Relaxed structures from a DFT study of the step OH* + EtSH → SEt* + H2O on hydroxylated monoclinic HfO2(-111), with 2.3 terminal OH and 2.3 bridging OH per nm²

They can include metastable forms, forms that only their symmetry keeps from distorting, and reference structures, such as a clean host or a free molecule. Many lattices were held, and may come from another functional. Learned potentials proposed many of the starting structures, and made any amorphous part.

A slab (2 C, 16 H, 36 Hf, 77 O and 1 S atoms), relaxed in r2SCAN+rVV10 with the first 45 atoms held:
132
Lattice="11.8704 0 0 -4.9449 11.0328 0 0 0 23" pbc="T T F"
H 5.751 0.775 4.754
H 0.148 4.439 4.75
H 6.411 8.122 4.751
O 6.536 0.742 5.306
O 0.933 4.409 5.303
O 7.196 8.091 5.304
H 7.313 2.317 5.539
H 1.708 5.995 5.537
H -3.897 9.674 5.537
O 7.827 3.063 5.944
O 2.221 6.74 5.943
O -3.384 10.418 5.944
O 10.59 0.437 6.467
O 4.985 4.115 6.467
O -0.62 7.793 6.467
O 4.18 0.523 6.641
O -1.425 4.201 6.641
O 4.84 7.878 6.641
Hf 9.5 2.307 7.013
Hf 3.895 5.984 7.013
Hf -1.71 9.662 7.013
O 1.743 1.992 7.059
O 8.008 5.67 7.058
O 2.403 9.348 7.057
Hf 6.26 0.164 7.235
Hf 3.756 2.563 7.218
Hf 0.655 3.841 7.234
Hf -1.849 6.241 7.217
Hf 6.92 7.519 7.234
Hf 4.416 9.918 7.217
O 8.253 0.694 7.278
O 2.648 4.372 7.278
O -2.957 8.05 7.277
Hf 0.508 0.409 7.537
Hf 6.774 4.087 7.537
Hf 1.168 7.764 7.537
O 5.817 2.115 7.938
O 0.213 5.793 7.937
O 6.478 9.47 7.937
O -0.555 2.245 8.128
O 5.71 5.923 8.128
O 0.105 9.6 8.128
O 8.502 3.201 8.479
O 2.897 6.879 8.478
O -2.708 10.556 8.478
O 3.708 2.782 9.179
O -1.91 6.452 9.184
O 4.372 10.136 9.191
O 6.62 0.146 9.545
O 1.007 3.838 9.522
O 7.281 7.521 9.547
O 0.204 0.293 9.697
O 6.471 3.977 9.687
O 0.862 7.661 9.694
Hf 5.498 1.978 10.04
Hf -0.112 5.655 10.03
Hf 6.152 9.337 10.042
O 4.221 0.416 10.319
Hf -0.268 2.285 10.286
O -1.389 4.085 10.334
Hf 5.997 5.965 10.292
O 4.882 7.769 10.322
Hf 0.381 9.644 10.338
O -1.599 9.04 10.447
O 9.634 1.661 10.46
Hf 8.512 3.48 10.502
O 4.032 5.372 10.451
Hf 2.903 7.186 10.504
Hf -2.688 10.87 10.493
Hf 2.759 3.809 10.716
Hf -2.85 7.467 10.748
Hf 8.354 0.102 10.752
O 1.772 1.823 11.068
O 8.024 5.46 11.097
O 2.421 9.158 11.111
O 1.63 5.64 11.242
O 7.233 1.942 11.259
O -3.972 9.32 11.303
O 4.548 2.993 11.582
O -1.08 6.647 11.578
O 5.19 10.256 11.637
O -0.26 2.592 12.302
O 6.022 6.328 12.329
O 0.38 9.944 12.361
O -2.35 10.955 12.627
O 8.809 3.517 12.665
O 3.215 7.218 12.661
O 2.444 3.696 12.803
O -3.228 7.318 12.85
O 3.093 11.025 12.849
Hf 1.491 1.729 13.219
Hf 7.754 5.354 13.236
Hf 2.094 9.061 13.26
O 0.235 0.144 13.545
Hf 4.5 3.236 13.542
O 0.01 5.054 13.493
Hf 1.999 5.624 13.538
Hf -1.106 6.85 13.533
Hf -3.548 9.368 13.466
O 5.577 1.406 13.563
Hf 7.573 1.922 13.56
Hf 5.168 10.581 13.588
O 6.507 3.784 13.697
O 0.909 7.44 13.743
Hf -1.253 3.465 13.78
Hf 5.009 7.169 13.807
O -1.518 8.828 13.891
O 6.384 8.797 13.886
Hf -0.67 10.857 13.93
O 9.683 1.561 14.157
O 4.077 5.295 14.157
O 3.254 1.763 14.31
O -2.347 5.317 14.324
O 3.932 9.01 14.292
O 0.425 2.71 14.832
O 6.657 6.276 14.883
O 1.084 10.063 14.868
H 0.947 3.47 15.22
H 1.596 10.798 15.291
H 7.177 6.864 15.44
O 7.342 1.372 15.502
O 1.727 4.977 15.456
S -2.576 10.143 15.798
H 11.408 0.397 15.975
H 8.15 1.34 16.022
H 2.521 4.934 15.995
H 1.744 1.354 16.417
C 1.519 0.365 16.821
C 0.019 0.149 16.925
H 6.707 10.151 17.2
H 11.462 0.814 17.682
H 1.985 0.291 17.807

A slab (2 C, 16 H, 36 Hf, 77 O and 1 S atoms), relaxed in rev-vdW-DF2 with the first 45 atoms held:
132
Lattice="11.8704 0 0 -4.9449 11.0328 0 0 0 23" pbc="T T F"
H 5.751 0.775 4.754
H 0.148 4.439 4.75
H 6.411 8.122 4.751
O 6.536 0.742 5.306
O 0.933 4.409 5.303
O 7.196 8.091 5.304
H 7.313 2.317 5.539
H 1.708 5.995 5.537
H -3.897 9.674 5.537
O 7.827 3.063 5.944
O 2.221 6.74 5.943
O -3.384 10.418 5.944
O 10.59 0.437 6.467
O 4.985 4.115 6.467
O -0.62 7.793 6.467
O 4.18 0.523 6.641
O -1.425 4.201 6.641
O 4.84 7.878 6.641
Hf 9.5 2.307 7.013
Hf 3.895 5.984 7.013
Hf -1.71 9.662 7.013
O 1.743 1.992 7.059
O 8.008 5.67 7.058
O 2.403 9.348 7.057
Hf 6.26 0.164 7.235
Hf 3.756 2.563 7.218
Hf 0.655 3.841 7.234
Hf -1.849 6.241 7.217
Hf 6.92 7.519 7.234
Hf 4.416 9.918 7.217
O 8.253 0.694 7.278
O 2.648 4.372 7.278
O -2.957 8.05 7.277
Hf 0.508 0.409 7.537
Hf 6.774 4.087 7.537
Hf 1.168 7.764 7.537
O 5.817 2.115 7.938
O 0.213 5.793 7.937
O 6.478 9.47 7.937
O -0.555 2.245 8.128
O 5.71 5.923 8.128
O 0.105 9.6 8.128
O 8.502 3.201 8.479
O 2.897 6.879 8.478
O -2.708 10.556 8.478
O 3.703 2.781 9.192
O -1.914 6.452 9.197
O 4.367 10.134 9.204
O 1.011 3.839 9.534
O 6.623 0.145 9.56
O 7.285 7.522 9.561
O 0.204 0.289 9.712
O 6.47 3.973 9.702
O 0.862 7.658 9.709
Hf -0.112 5.654 10.044
Hf 5.498 1.977 10.054
Hf 6.151 9.336 10.057
O 4.217 0.414 10.341
Hf -0.265 2.284 10.308
Hf 5.999 5.964 10.315
O 4.879 7.766 10.342
O -1.392 4.083 10.353
Hf 0.383 9.643 10.365
O 9.634 1.655 10.475
Hf 8.507 3.473 10.52
O 4.032 5.366 10.466
Hf 2.896 7.179 10.523
O -1.6 9.034 10.462
Hf -2.694 10.863 10.511
Hf 2.757 3.803 10.748
Hf 8.352 0.096 10.783
Hf -2.851 7.46 10.78
O 1.769 1.819 11.1
O 8.021 5.455 11.128
O 2.42 9.153 11.142
O 7.228 1.936 11.294
O 1.625 5.633 11.278
O -3.977 9.313 11.338
O 4.551 2.988 11.617
O -1.076 6.639 11.613
O 5.194 10.249 11.673
O -0.27 2.581 12.34
O 6.014 6.319 12.367
O 0.373 9.933 12.398
O 8.811 3.509 12.7
O 3.216 7.209 12.698
O -2.349 10.952 12.663
O 2.444 3.688 12.847
O -3.229 7.307 12.893
O 3.091 11.017 12.892
Hf 1.489 1.721 13.266
Hf 7.754 5.343 13.281
Hf 2.091 9.052 13.307
O 0.011 5.04 13.537
Hf -3.547 9.362 13.516
O 0.232 0.138 13.611
O 5.575 1.394 13.605
Hf 7.573 1.915 13.616
Hf 4.498 3.224 13.589
Hf 1.999 5.617 13.597
Hf -1.11 6.835 13.579
Hf 5.163 10.568 13.636
Hf -1.255 3.45 13.841
O 6.505 3.776 13.758
O 0.906 7.431 13.803
Hf 5.008 7.156 13.865
O -1.517 8.818 13.944
O 6.383 8.786 13.94
Hf -0.674 10.845 13.99
O 9.676 1.55 14.225
O 4.073 5.284 14.226
O 3.25 1.752 14.379
O -2.35 5.303 14.391
O 3.926 8.999 14.358
O 0.428 2.701 14.895
O 6.661 6.263 14.946
O 1.086 10.056 14.928
H 0.954 3.476 15.286
H 1.604 10.804 15.354
O 1.715 4.964 15.526
H 7.189 6.856 15.509
O 7.325 1.354 15.567
S -2.57 10.113 15.857
H 11.379 0.291 16.11
H 8.138 1.313 16.099
H 2.515 4.927 16.078
H 1.714 1.332 16.476
C 1.525 0.335 16.9
C 0.032 0.082 17.057
H 6.752 10.076 17.364
H 11.476 0.758 17.817
H 2.031 0.28 17.878

A slab (2 C, 16 H, 36 Hf, 77 O and 1 S atoms), relaxed in PBEsol with the first 45 atoms held:
132
Lattice="11.8704 0 0 -4.9449 11.0328 0 0 0 23" pbc="T T F"
H 5.751 0.775 4.754
H 0.148 4.439 4.75
H 6.411 8.122 4.751
O 6.536 0.742 5.306
O 0.933 4.409 5.303
O 7.196 8.091 5.304
H 7.313 2.317 5.539
H 1.708 5.995 5.537
H -3.897 9.674 5.537
O 7.827 3.063 5.944
O 2.221 6.74 5.943
O -3.384 10.418 5.944
O 10.59 0.437 6.467
O 4.985 4.115 6.467
O -0.62 7.793 6.467
O 4.18 0.523 6.641
O -1.425 4.201 6.641
O 4.84 7.878 6.641
Hf 9.5 2.307 7.013
Hf 3.895 5.984 7.013
Hf -1.71 9.662 7.013
O 1.743 1.992 7.059
O 8.008 5.67 7.058
O 2.403 9.348 7.057
Hf 6.26 0.164 7.235
Hf 3.756 2.563 7.218
Hf 0.655 3.841 7.234
Hf -1.849 6.241 7.217
Hf 6.92 7.519 7.234
Hf 4.416 9.918 7.217
O 8.253 0.694 7.278
O 2.648 4.372 7.278
O -2.957 8.05 7.277
Hf 0.508 0.409 7.537
Hf 6.774 4.087 7.537
Hf 1.168 7.764 7.537
O 5.817 2.115 7.938
O 0.213 5.793 7.937
O 6.478 9.47 7.937
O -0.555 2.245 8.128
O 5.71 5.923 8.128
O 0.105 9.6 8.128
O 8.502 3.201 8.479
O 2.897 6.879 8.478
O -2.708 10.556 8.478
O 3.708 2.782 9.179
O -1.91 6.456 9.184
O 4.373 10.137 9.191
O 6.619 0.149 9.547
O 1.007 3.842 9.522
O 7.281 7.524 9.549
O 0.207 0.293 9.694
O 6.474 3.977 9.685
O 0.865 7.661 9.693
Hf 5.497 1.974 10.035
Hf -0.114 5.652 10.025
Hf 6.152 9.333 10.038
O 4.218 0.416 10.316
Hf -0.264 2.288 10.287
O -1.391 4.085 10.329
Hf 5.999 5.967 10.292
O 4.879 7.768 10.318
Hf 0.383 9.647 10.34
O -1.598 9.042 10.449
O 9.635 1.664 10.463
Hf 8.509 3.479 10.504
O 4.032 5.375 10.454
Hf 2.897 7.186 10.507
Hf -2.694 10.869 10.496
Hf 2.759 3.812 10.72
Hf 8.356 0.105 10.755
Hf -2.85 7.473 10.756
O 1.765 1.825 11.074
O 8.019 5.46 11.102
O 2.417 9.159 11.114
O 1.628 5.638 11.247
O 7.233 1.941 11.262
O -3.973 9.319 11.306
O 4.549 2.994 11.578
O -1.081 6.643 11.577
O 5.195 10.258 11.634
O -0.264 2.598 12.305
O 6.02 6.332 12.329
O 0.373 9.942 12.361
O -2.354 10.957 12.629
O 8.807 3.516 12.669
O 3.21 7.217 12.663
O 2.449 3.697 12.802
O 3.097 11.026 12.844
O -3.227 7.319 12.854
Hf 1.487 1.73 13.228
Hf 7.754 5.351 13.238
Hf 2.086 9.063 13.266
Hf 4.499 3.234 13.538
O 0.01 5.058 13.503
Hf 1.999 5.627 13.534
Hf -1.111 6.846 13.531
Hf -3.543 9.375 13.472
O 0.233 0.145 13.569
O 5.577 1.415 13.565
Hf 7.575 1.924 13.552
Hf 5.166 10.577 13.585
O 6.507 3.783 13.714
Hf -1.247 3.461 13.793
Hf 5.008 7.168 13.809
O 0.907 7.439 13.755
O -1.52 8.827 13.898
O 6.387 8.798 13.898
Hf -0.667 10.857 13.937
O 9.676 1.561 14.171
O 4.07 5.299 14.169
O 3.258 1.763 14.31
O -2.346 5.316 14.324
O 3.935 9.011 14.284
O 0.436 2.728 14.83
O 6.653 6.275 14.882
O 1.097 10.088 14.857
H 0.975 3.529 15.198
H 1.625 10.868 15.249
O 1.722 4.915 15.44
H 7.178 6.9 15.413
O 7.332 1.29 15.479
S -2.536 10.146 15.785
H 8.165 1.226 15.977
H 2.543 4.845 15.955
H 11.432 0.295 16.112
H 1.759 1.366 16.367
C 1.599 0.377 16.824
C 0.123 0.115 17.046
H 6.863 10.115 17.386
H 2.147 0.355 17.782
H -0.284 0.806 17.806
